Relaxed surfaces of Ni3Se4O15 (C2/c)

Miller indices refer to the conventional cell with roughly a = 9.3 Å, b = 4.9 Å, c = 24.9 Å, beta = 101.2°. A slab's termination, or an adsorbate's site, needn't be the most stable one. Unless it was free, the lattice is the bulk crystal's, which may come from another functional.

A (001) slab (12 Ni, 60 O and 16 Se atoms), relaxed in r2SCAN+rVV10+U:
88
Lattice="4.9198 0 0 0 9.3083 0 0 0 38.4648" pbc="T T F"
O 4.637 7.343 7.002
O 1.804 1.194 7.254
Ni 0.436 9.135 7.449
O 1.452 5.56 8.199
Se 0.229 6.612 8.424
O 4.09 0.823 8.606
Se 2.621 1.659 8.631
O 3.016 3.24 8.63
O 0.891 8.055 9.086
O 3.981 5.985 9.333
Ni 2.411 4.818 9.864
O 1.821 1.19 9.964
O 0.802 3.698 10.338
Ni 0.105 0.192 10.369
O 3.488 8.248 10.674
O 1.727 6.258 11.2
O 4.265 1.684 11.452
Se 4.681 3.254 11.485
O 3.376 4.213 11.589
Se 2.295 7.723 11.615
O 1.093 8.767 11.96
O 0.653 3.453 13.02
O 3.124 7.574 13.195
O 3.424 2.413 14.365
O 0.843 7.112 14.52
Se 4.705 3.386 14.591
O 1.907 0.239 14.708
Se 2.222 7.957 14.685
O 4.205 4.905 14.856
O 0.884 2.831 15.627
O 3.218 7.456 15.85
Ni 2.488 1.649 16.026
Ni 4.878 6.315 16.128
O 4.223 0.622 16.319
O 1.693 5.26 16.383
O 2.797 3.098 17.647
Se 0.048 0.113 17.673
O 1.607 0.753 17.665
Se 2.477 4.749 17.709
O 4.038 5.381 17.721
O 0.365 7.769 17.653
O 4.209 0.611 19.023
O 1.735 5.239 19.073
Ni 2.46 1.719 19.232
Ni 0 6.373 19.232
O 0.711 2.827 19.442
O 3.185 7.508 19.392
O 0.882 7.366 20.744
O 2.122 0.34 20.818
O 3.313 2.686 20.8
Se 4.872 3.325 20.792
O 4.555 4.977 20.812
Se 2.443 7.998 20.756
O 0.697 2.817 22.146
O 3.227 7.486 22.082
Ni 0.042 6.432 22.337
Ni 2.432 1.789 22.439
O 1.702 5.291 22.615
O 4.036 0.607 22.837
O 0.715 7.842 23.609
O 3.013 3.199 23.757
Se 2.698 4.79 23.78
Se 0.215 0.052 23.874
O 4.077 5.635 23.945
O 1.495 1.026 24.099
O 1.796 5.173 25.27
O 4.267 9.294 25.445
O 3.827 3.98 26.505
Se 2.625 5.024 26.85
O 1.544 8.534 26.876
Se 0.239 0.185 26.98
O 0.655 1.755 27.013
O 3.192 6.489 27.265
O 1.432 4.499 27.79
Ni 4.815 3.247 28.096
O 4.118 9.049 28.127
O 3.099 2.249 28.501
Ni 2.509 7.929 28.601
O 0.939 6.762 29.131
O 4.028 4.692 29.379
O 1.904 0.199 29.835
Se 2.299 1.779 29.834
O 0.83 2.615 29.859
Se 4.691 6.135 30.041
O 3.468 7.187 30.266
Ni 4.484 3.612 31.016
O 3.116 2.245 31.211
O 0.282 5.404 31.463

A (001) slab (6 Ni, 30 O and 8 Se atoms, net moment 2 μB), relaxed in r2SCAN+rVV10+U with the first 28 atoms held:
44
Lattice="4.9198 0 0 2.4599 4.6542 0 0 0 37.1273" pbc="T T F"
O 5.635 3.531 11.593
Ni 0 0 11.774
O 1.745 1.123 11.954
O 4.054 0.984 13.312
Se 2.492 1.615 13.313
O 2.815 3.266 13.355
O 1.73 1.103 14.652
Ni 4.909 0.063 14.925
O 5.736 3.551 15.249
O 4.274 1.467 16.229
Se 4.692 3.028 16.36
O 3.369 3.95 16.557
O 5.592 3.187 17.895
O 3.369 2.423 19.232
Se 4.692 3.345 19.43
O 1.814 0.252 19.561
O 5.736 2.823 20.541
Ni 2.449 1.657 20.865
O 4.19 0.617 21.138
O 2.815 3.108 22.435
Se 4.952 0.104 22.477
O 1.594 0.735 22.478
O 4.205 0.596 23.836
Ni 2.46 1.719 24.016
O 5.635 2.842 24.197
O 2.105 0.331 25.598
O 3.326 2.703 25.555
Se 4.887 3.335 25.555
O 4.05 0.756 7.063
Se 2.624 1.614 7.109
O 3.079 3.196 7.364
O 1.687 1.055 8.357
Ni 2.49 4.608 8.628
O 5.674 3.532 8.895
O 4.563 1.387 10.198
Se 4.892 3.037 10.232
O 3.332 3.678 10.232
O 5.661 2.837 26.894
Ni 2.474 1.74 27.164
O 4.172 0.658 27.392
O 2.963 3.124 28.489
O 1.65 0.709 28.61
Se 0.092 0.092 28.669
O 4.385 0.303 30.138

A (100) slab (18 Ni, 90 O and 24 Se atoms), relaxed in r2SCAN+rVV10+U with the first 72 atoms held:
132
Lattice="4.9198 0 0 0 25.1786 0 0 0 30.1209" pbc="T T F"
Ni 0.011 9.539 11.33
Ni 4.909 22.128 11.33
O 4.565 1.862 11.516
O 0.355 14.451 11.516
O 1.745 0.086 11.669
O 3.175 12.676 11.669
O 0.866 11.323 11.85
O 4.054 23.912 11.85
O 3.19 10.047 12.278
O 1.73 22.637 12.278
Se 2.428 11.469 12.464
Se 2.492 24.059 12.464
O 3.106 5.075 12.595
O 1.814 17.665 12.595
O 0.646 8.599 13
O 4.274 21.188 13
Se 4.887 2.205 13.131
Se 0.032 14.794 13.131
O 0.73 3.627 13.317
O 4.19 16.216 13.317
O 3.326 2.352 13.745
O 1.594 14.941 13.745
O 0.715 0.999 13.926
O 4.205 13.588 13.926
O 2.105 11.813 14.079
O 2.815 24.402 14.079
Ni 2.471 4.135 14.265
Ni 2.449 16.724 14.265
Se 0.228 8.836 14.549
Se 4.692 21.425 14.549
O 1.551 5.901 14.63
O 3.369 18.49 14.63
O 4.103 10.037 14.797
O 0.816 22.627 14.797
Ni 2.46 1.085 15.06
O 4.247 7.38 15.06
Ni 2.46 13.674 15.06
O 0.673 19.969 15.06
O 4.103 4.722 15.323
O 0.816 17.311 15.323
O 1.551 8.858 15.491
O 3.369 21.448 15.491
Se 0.228 5.924 15.572
Se 4.692 18.513 15.572
Ni 2.471 10.624 15.856
Ni 2.449 23.213 15.856
O 2.105 2.947 16.042
O 2.815 15.536 16.042
O 4.205 1.171 16.194
O 0.715 13.761 16.194
O 3.326 12.408 16.376
O 1.594 24.997 16.376
O 0.73 11.132 16.804
O 4.19 23.722 16.804
Se 4.887 12.554 16.99
Se 0.032 25.144 16.99
O 0.646 6.16 17.121
O 4.274 18.75 17.121
O 3.106 9.684 17.526
O 1.814 22.273 17.526
Se 2.428 3.29 17.657
Se 2.492 15.879 17.657
O 3.19 4.712 17.843
O 1.73 17.301 17.843
O 0.866 3.437 18.271
O 4.054 16.026 18.271
O 3.175 2.084 18.452
O 1.745 14.673 18.452
O 0.355 0.308 18.605
O 4.565 12.898 18.605
Ni 0.011 5.22 18.791
Ni 4.909 17.809 18.791
O 2.374 0.72 7.043
O 2.546 13.309 7.043
O 2.583 7.45 8.222
O 2.337 20.039 8.222
Se 2.642 1.129 8.551
Se 2.278 13.718 8.551
O 3.441 2.568 8.75
O 1.48 15.157 8.75
O 1.116 1.356 9.333
O 3.804 13.945 9.333
O 1.49 12.533 9.426
O 3.43 25.123 9.426
Se 2.548 7.859 9.75
Se 2.372 20.448 9.75
Ni 0.073 3.046 9.818
Ni 4.847 15.635 9.818
O 4.079 4.878 10.115
O 1.548 9.089 10.148
O 0.842 17.468 10.115
O 3.372 21.679 10.148
O 4.006 8.014 10.484
O 0.914 20.603 10.484
Ni 0.061 0.152 10.568
Ni 4.859 12.741 10.568
O 1.703 3.738 10.717
O 1.831 6.429 10.661
O 3.218 16.327 10.717
O 3.088 19.018 10.661
Se 2.724 4.953 11.02
Se 2.196 17.543 11.02
Se 2.724 9.806 19.101
Se 2.195 22.395 19.101
O 1.702 11.021 19.404
O 3.217 23.611 19.404
O 1.831 8.33 19.46
O 3.088 20.92 19.46
Ni 4.858 2.018 19.553
O 4.006 6.745 19.637
Ni 0.061 14.607 19.553
O 0.914 19.335 19.637
O 1.548 5.67 19.973
O 4.078 9.881 20.006
O 3.372 18.259 19.973
O 0.841 22.47 20.006
Ni 0.073 11.714 20.303
Ni 4.846 24.303 20.303
Se 2.547 6.901 20.371
Se 2.372 19.49 20.371
O 1.49 2.226 20.695
O 3.43 14.815 20.695
O 3.804 0.814 20.788
O 1.116 13.403 20.788
O 3.44 12.192 21.371
O 1.479 24.781 21.371
Se 2.278 1.041 21.57
Se 2.642 13.631 21.57
O 2.583 7.31 21.899
O 2.337 19.899 21.899
O 2.546 1.45 23.078
O 2.374 14.04 23.078

A (11-4) slab (18 Ni, 90 O and 24 Se atoms), relaxed in r2SCAN+rVV10+U with the first 84 atoms held:
132
Lattice="5.2642 0 0 1.4074 28.5359 0 0 0 29.5155" pbc="T T F"
O 3.798 10.222 11.302
O 1.125 10.907 11.284
O 2.169 22.919 11.287
Se 4.396 16.205 11.994
O 3.447 17.506 12.006
O 5.159 21.338 11.992
O 2.357 5.539 12.078
O 5.025 5.517 12.125
O 5.972 16.502 12.235
Se 0.848 2.143 12.339
O 1.128 0.379 12.382
O 6.452 25.153 12.409
Ni 3.571 3.988 12.628
O 2.932 12.817 12.568
Ni 1.653 18.246 12.611
O 3.809 7.918 12.707
O 5.55 13.284 12.708
O 2.765 20.107 12.664
Se 1.997 23.78 12.724
Se 3.895 9.542 12.773
Se 1.069 6.096 13.01
O 4.679 2.353 13.075
O 1.155 7.719 13.077
Se 4.375 20.393 13.059
O 3.607 24.066 13.12
O 2.032 2.82 13.215
Ni 1.393 11.65 13.156
Ni 4.718 25.928 13.173
Se 4.116 13.494 13.444
O 3.836 15.258 13.402
O 5.184 19.021 13.374
O 5.664 27.672 13.548
O 2.607 10.099 13.705
O 5.204 10.121 13.658
O 1.212 22.836 13.792
O 2.925 26.667 13.777
Se 1.975 27.969 13.789
O 3.839 4.731 14.5
O 1.166 5.416 14.482
O 1.901 17.447 14.454
O 4.203 21.254 14.496
Ni 1.333 8.936 14.758
Ni 4.668 23.204 14.758
O 1.499 12.456 15.034
O 4.09 13.141 15.016
O 5.134 25.153 15.019
O 0.764 0.425 15.061
Se 2.097 18.439 15.726
O 1.148 19.74 15.739
O 2.86 23.572 15.724
O 5.322 7.773 15.81
O 2.726 7.751 15.857
O 3.673 18.736 15.967
O 4.094 2.613 16.114
Se 3.813 4.377 16.071
O 4.153 27.387 16.142
O 5.897 15.051 16.3
Ni 4.618 20.48 16.343
Ni 1.272 6.222 16.36
O 1.51 10.152 16.439
O 3.251 15.518 16.44
O 5.73 22.341 16.396
Se 1.596 11.776 16.506
Se 4.962 26.014 16.457
Se 4.034 8.33 16.742
O 2.38 4.587 16.807
O 4.12 9.953 16.809
Se 2.076 22.627 16.791
O 4.998 5.054 16.948
Ni 4.358 13.884 16.888
O 1.308 26.3 16.852
Ni 2.42 28.162 16.905
O 1.537 17.492 17.134
O 2.885 21.255 17.106
Se 1.817 15.728 17.176
O 1.958 1.37 17.28
O 5.573 12.333 17.437
O 2.905 12.355 17.39
O 4.483 0.365 17.509
Se 3.533 1.667 17.522
O 4.177 25.07 17.524
O 1.54 6.965 18.232
O 4.131 7.65 18.214
O 1.904 23.488 18.228
O 1.078 12.916 6.894
O 1.199 8.024 7.721
Se 1.335 13.957 8.061
O 2.891 14.444 8.215
O 5.583 15.225 8.185
O 1.524 19.369 8.213
O 5.211 10.639 8.863
Ni 3.905 16.002 8.943
O 2.595 10.94 8.963
Se 1.157 7.318 9.152
O 1.283 5.729 9.347
Se 1.2 18.251 9.312
O 4.899 17.725 9.357
Ni 3.781 9.415 9.502
O 2.206 16.974 9.453
Se 1.182 11.281 9.698
O 1.022 13.035 9.653
O 4.977 7.822 9.957
O 2.416 8.01 10.114
O 0.9 2.432 10.775
O 4.128 15.182 10.762
O 1.324 19.116 10.832
Ni 3.69 6.807 11.096
Ni 1.678 21.001 11.194
Ni 2.394 25.407 18.322
Ni 4.239 11.064 18.42
O 1.765 15.439 18.741
O 2.749 27.292 18.683
O 3.802 2.69 18.753
O 5.514 9.861 19.402
O 2.952 10.049 19.559
Se 1.483 6.591 19.817
O 1.644 4.836 19.863
Ni 4.148 8.457 20.013
O 0.459 0.897 20.062
O 3.031 0.147 20.159
O 1.382 12.143 20.169
Se 2.872 28.156 20.204
Se 1.508 10.553 20.364
Ni 4.024 1.869 20.573
O 5.335 6.932 20.553
O 2.718 7.232 20.653
O 2.346 2.646 21.331
O 5.038 3.428 21.301
O 2.548 27.039 21.303
Se 1.33 3.914 21.454
O 1.466 9.848 21.794
O 1.587 4.956 22.622

A (001) slab (24 Ni, 120 O and 32 Se atoms), relaxed in r2SCAN+rVV10+U with the first 94 atoms held:
176
Lattice="4.9198 0 0 0 9.3083 0 0 0 62.9497" pbc="T T F"
O 4.205 0.596 19.052
O 1.745 5.251 19.052
Ni 2.46 1.719 19.232
Ni 0 6.373 19.232
O 0.715 2.842 19.413
O 3.175 7.496 19.413
O 2.105 0.331 20.814
O 3.326 2.703 20.771
Se 4.887 3.335 20.771
O 4.565 4.985 20.814
O 0.866 7.358 20.771
Se 2.428 7.989 20.771
O 0.73 2.822 22.111
O 3.19 7.476 22.111
Ni 2.471 1.782 22.384
Ni 0.011 6.436 22.384
O 4.103 0.616 22.708
O 1.643 5.27 22.708
O 3.106 3.187 23.688
O 0.646 7.841 23.688
Se 0.228 0.094 23.818
Se 2.688 4.748 23.818
O 1.551 1.015 24.016
O 4.011 5.669 24.016
O 4.247 0.252 25.354
O 1.787 4.906 25.354
O 4.011 4.143 26.691
O 1.551 8.797 26.691
Se 0.228 0.41 26.889
Se 2.688 5.064 26.889
O 0.646 1.971 27.02
O 3.106 6.625 27.02
O 1.643 4.542 27.999
O 4.103 9.196 27.999
Ni 0.011 3.376 28.323
Ni 2.471 8.03 28.323
O 3.19 2.336 28.596
O 0.73 6.99 28.596
O 2.105 0.173 29.893
Se 2.428 1.823 29.936
O 0.866 2.454 29.936
O 4.565 4.827 29.893
Se 4.887 6.477 29.936
O 3.326 7.109 29.936
O 3.175 2.316 31.294
O 0.715 6.97 31.294
Ni 0 3.439 31.475
Ni 2.46 8.093 31.475
O 1.745 4.561 31.655
O 4.205 9.216 31.655
Se 0.032 0.4 33.014
O 4.054 4.423 33.013
Se 2.492 5.054 33.014
O 1.594 9.077 33.013
O 0.355 2.05 33.056
O 2.815 6.704 33.056
O 1.73 4.541 34.353
O 4.19 9.195 34.353
Ni 4.909 3.501 34.626
Ni 2.449 8.155 34.626
O 3.276 2.335 34.95
O 0.816 6.989 34.95
O 1.814 0.252 35.93
O 4.274 4.906 35.93
Se 2.232 1.813 36.061
Se 4.692 6.467 36.061
O 0.909 2.735 36.259
O 3.369 7.389 36.259
O 3.132 1.971 37.596
O 0.673 6.625 37.596
O 0.909 1.208 38.934
O 3.369 5.862 38.934
Se 2.232 2.129 39.131
Se 4.692 6.784 39.131
O 1.814 3.69 39.262
O 4.274 8.345 39.262
O 3.276 1.607 40.242
O 0.816 6.262 40.242
Ni 4.909 0.441 40.566
Ni 2.449 5.095 40.566
O 4.19 4.055 40.839
O 1.73 8.709 40.839
O 0.355 1.892 42.136
O 2.815 6.546 42.136
Se 0.032 3.543 42.178
O 1.594 4.174 42.179
Se 2.492 8.197 42.178
O 4.054 8.828 42.179
O 4.205 4.035 43.537
O 1.745 8.689 43.537
Ni 0 0.504 43.717
Ni 2.46 5.158 43.717
O 3.175 1.627 43.898
O 0.715 6.281 43.898
O 4.635 7.338 7.001
O 1.799 1.19 7.254
Ni 0.432 9.131 7.448
O 1.448 5.555 8.202
Se 0.225 6.608 8.424
O 4.085 0.82 8.605
Se 2.616 1.656 8.631
O 3.011 3.236 8.63
O 0.887 8.052 9.086
O 3.975 5.983 9.333
Ni 2.408 4.814 9.867
O 1.816 1.186 9.963
O 0.799 3.695 10.341
Ni 0.1 0.188 10.368
O 3.482 8.246 10.672
O 1.725 6.256 11.204
O 4.259 1.68 11.45
Se 4.677 3.249 11.487
O 3.374 4.211 11.591
Se 2.291 7.722 11.616
O 1.089 8.765 11.961
O 0.65 3.442 13.022
O 3.125 7.581 13.194
O 3.42 2.409 14.37
O 0.848 7.109 14.517
Se 4.701 3.381 14.593
O 1.902 0.237 14.715
Se 2.224 7.957 14.686
O 4.207 4.903 14.852
O 0.878 2.826 15.632
O 3.224 7.457 15.848
Ni 2.481 1.648 16.033
Ni 4.884 6.313 16.124
O 4.213 0.624 16.343
O 1.702 5.257 16.366
O 2.804 3.096 17.638
Se 0.041 0.112 17.693
O 1.601 0.751 17.676
Se 2.484 4.748 17.694
O 4.046 5.378 17.713
O 0.359 7.768 17.663
O 3.333 6.153 45.236
O 0.859 1.473 45.274
Se 2.419 2.111 45.256
O 2.101 3.763 45.286
Se 4.896 6.783 45.256
O 4.576 8.435 45.312
O 3.166 1.599 46.607
O 0.758 6.275 46.584
Ni 2.496 5.219 46.826
Ni 4.899 0.575 46.916
O 4.155 4.074 47.102
O 1.582 8.705 47.318
O 3.173 6.628 48.098
O 0.558 1.986 48.235
Se 0.236 3.575 48.264
O 1.612 4.422 48.432
Se 2.678 8.15 48.357
O 3.96 9.123 48.58
O 4.254 3.95 49.755
O 1.809 8.089 49.928
O 1.371 2.766 50.989
Se 0.169 3.809 51.334
O 4.005 7.32 51.358
O 3.121 0.543 51.5
Se 2.702 8.282 51.463
O 0.735 5.276 51.745
O 3.898 3.286 52.277
Ni 2.36 2.035 52.582
O 1.661 7.837 52.609
O 0.644 1.037 52.987
Ni 0.052 6.717 53.083
O 3.404 5.548 53.617
O 1.573 3.48 53.863
Se 4.763 0.567 54.319
O 3.294 1.403 54.345
O 4.368 8.295 54.319
Se 2.235 4.924 54.525
O 1.012 5.976 54.748
Ni 2.028 2.401 55.502
O 0.66 1.033 55.696
O 2.744 4.194 55.948

A (11-4) slab (30 Ni, 150 O and 40 Se atoms), relaxed in r2SCAN+rVV10+U with the first 86 atoms held:
220
Lattice="5.2642 0 0 1.4074 28.5359 0 0 0 36.9798" pbc="T T F"
O 1.499 12.456 15.034
O 4.09 13.141 15.016
O 5.134 25.153 15.019
O 0.764 0.425 15.061
Se 2.097 18.439 15.726
O 1.148 19.74 15.739
O 2.86 23.572 15.724
O 5.322 7.773 15.81
O 2.726 7.751 15.857
O 3.673 18.736 15.967
O 4.094 2.613 16.114
Se 3.813 4.377 16.071
O 4.153 27.387 16.142
O 5.897 15.051 16.3
Ni 4.618 20.48 16.343
Ni 1.272 6.222 16.36
O 1.51 10.152 16.439
O 3.251 15.518 16.44
O 5.73 22.341 16.396
Se 1.596 11.776 16.506
Se 4.962 26.014 16.457
Se 4.034 8.33 16.742
O 2.38 4.587 16.807
O 4.12 9.953 16.809
Se 2.076 22.627 16.791
O 4.998 5.054 16.948
Ni 4.358 13.884 16.888
O 1.308 26.3 16.852
Ni 2.42 28.162 16.905
O 1.537 17.492 17.134
O 2.885 21.255 17.106
Se 1.817 15.728 17.176
O 1.958 1.37 17.28
O 5.573 12.333 17.437
O 2.905 12.355 17.39
O 4.483 0.365 17.509
Se 3.533 1.667 17.522
O 4.177 25.07 17.524
O 1.54 6.965 18.232
O 4.131 7.65 18.214
O 4.866 19.681 18.186
O 1.904 23.488 18.228
Ni 4.298 11.17 18.49
Ni 2.369 25.438 18.49
O 1.791 15.375 18.748
O 3.73 2.659 18.793
O 4.464 14.69 18.766
O 2.835 27.387 18.751
O 3.023 10.007 19.542
Se 5.063 20.673 19.458
O 4.113 21.974 19.471
O 5.826 25.806 19.456
O 5.691 9.985 19.59
O 1.374 20.969 19.7
O 1.795 4.847 19.846
Se 1.514 6.611 19.804
O 0.446 1.085 19.874
O 3.598 17.285 20.032
Ni 4.237 8.456 20.092
Ni 2.319 22.713 20.075
O 3.431 24.575 20.128
O 4.475 12.386 20.171
Se 4.561 14.01 20.238
O 0.952 17.752 20.172
Se 2.663 28.248 20.189
O 5.345 6.821 20.54
Se 1.735 10.564 20.474
O 1.821 12.187 20.541
Se 5.041 24.861 20.523
O 2.866 -0.002 20.584
Ni 3.977 1.86 20.637
Ni 2.059 16.118 20.62
O 2.699 7.288 20.68
O 5.851 23.489 20.838
Se 4.783 17.962 20.908
O 4.502 19.726 20.866
O 4.923 3.604 21.012
O 5.87 14.589 21.122
O 2.184 2.599 21.241
O 3.274 14.567 21.17
Se 1.234 3.901 21.254
O 1.878 27.304 21.256
O 1.832 9.884 21.946
O 2.567 21.915 21.919
O 4.506 9.199 21.964
O 4.869 25.722 21.961
O 0.992 12.897 6.883
O 1.401 8.184 7.878
Se 1.292 14.003 7.978
O 2.845 14.517 8.016
O 5.519 15.248 8.12
O 1.427 19.336 8.188
O 5.349 10.736 8.896
Ni 3.827 16.008 8.879
O 2.747 11.075 8.999
Se 1.331 7.495 9.314
O 4.808 17.697 9.338
Se 1.114 18.216 9.285
O 2.12 16.937 9.411
O 1.441 5.906 9.519
Ni 3.928 9.589 9.647
O 1.113 13.151 9.636
Se 1.319 11.411 9.707
O 5.149 8.01 10.108
O 2.587 8.184 10.285
O 1.528 2.434 10.599
O 3.96 15.151 10.712
O 1.25 19.041 10.814
Ni 3.879 6.983 11.243
Ni 1.522 20.905 11.225
O 1.292 11.029 11.283
O 2.087 22.77 11.269
O 3.979 10.388 11.478
O 4.903 21.253 11.834
Se 4.291 16.18 11.923
O 3.367 17.498 12.017
Se 1.149 2.272 12.13
O 5.881 16.459 12.102
O 2.584 5.647 12.151
O 5.184 5.597 12.152
O 6.323 25.08 12.236
O 1.282 0.46 12.382
O 4.855 2.498 12.597
O 2.967 12.869 12.564
Ni 1.556 18.157 12.574
Se 1.917 23.722 12.61
Ni 3.757 4.133 12.69
O 5.585 13.355 12.731
O 2.644 20.07 12.737
O 3.971 8.043 12.925
Se 4.005 9.674 12.926
Se 1.242 6.161 13.034
O 1.301 7.777 13.109
Se 4.264 20.36 13.056
O 3.501 24.097 13.077
O 2.197 2.926 13.202
Ni 1.445 11.717 13.151
Ni 4.759 25.887 13.205
O 3.833 15.291 13.412
O 5.119 19.028 13.383
O 5.752 27.673 13.365
Se 4.142 13.537 13.451
O 2.981 26.717 13.627
Se 2.046 28.044 13.708
O 2.683 10.191 13.811
O 5.32 10.233 13.8
O 6.386 22.858 13.753
O 3.939 4.768 14.518
O 1.271 5.439 14.49
O 1.869 17.447 14.461
O 4.184 21.264 14.474
Ni 4.625 23.205 14.726
Ni 1.381 8.977 14.797
Ni 1.951 13.362 22.182
Ni 5.378 27.67 22.254
O 4.412 1.075 22.506
O 1.463 4.892 22.519
O 2.061 16.9 22.49
O 4.657 17.572 22.462
O 0.649 12.149 23.169
O 3.276 12.106 23.179
O 3.617 28.018 23.227
Se 2.693 22.831 23.272
O 1.758 24.158 23.353
Se 4.454 8.802 23.529
O 3.477 3.311 23.597
O 4.763 7.048 23.568
O 4.251 23.202 23.614
Ni 1.887 10.623 23.829
O 1.134 19.413 23.777
Ni 5.244 24.989 23.775
Se 4.332 1.98 23.923
O 2.03 14.562 23.871
Se 2.09 16.179 23.946
O 6.502 26.778 23.903
Se 4.591 12.665 24.054
O 4.625 14.297 24.055
O 0.688 2.269 24.243
O 3.011 8.984 24.249
Ni 4.838 18.207 24.29
Ni 1.776 4.183 24.406
O 5.629 9.471 24.416
O 3.741 19.841 24.383
Se 2.821 27.153 24.37
O 2.05 21.879 24.597
O 3.68 25.796 24.744
O 3.412 16.742 24.827
O 6.011 16.692 24.829
Se 2.183 20.068 24.85
O 2.715 5.881 24.878
O 5.228 4.841 24.963
O 3.693 1.086 25.146
Se 4.305 6.159 25.057
O 4.617 11.951 25.501
O 2.039 11.31 25.697
Ni 4.717 15.356 25.737
O 2.652 28.106 25.711
Ni 1.81 1.434 25.754
O 2.081 3.298 26.166
O 4.636 7.189 26.268
O 1.804 19.905 26.381
O 0.745 14.155 26.695
O 3.447 14.329 26.872
O 2.219 9.188 27.344
Se 2.013 10.928 27.273
Ni 4.668 12.75 27.333
O 1.89 16.434 27.461
O 3.788 4.642 27.642
O 1.211 5.402 27.569
Se 2.218 4.123 27.695
Se 2 14.844 27.666
O 0.585 11.264 27.98
Ni 4.769 6.331 28.101
O 3.247 11.603 28.083
O 1.904 3.003 28.792
O 3.077 7.092 28.86
O 0.486 7.822 28.964
Se 2.04 8.336 29.002
O 1.93 14.155 29.102
O 2.34 9.442 30.097
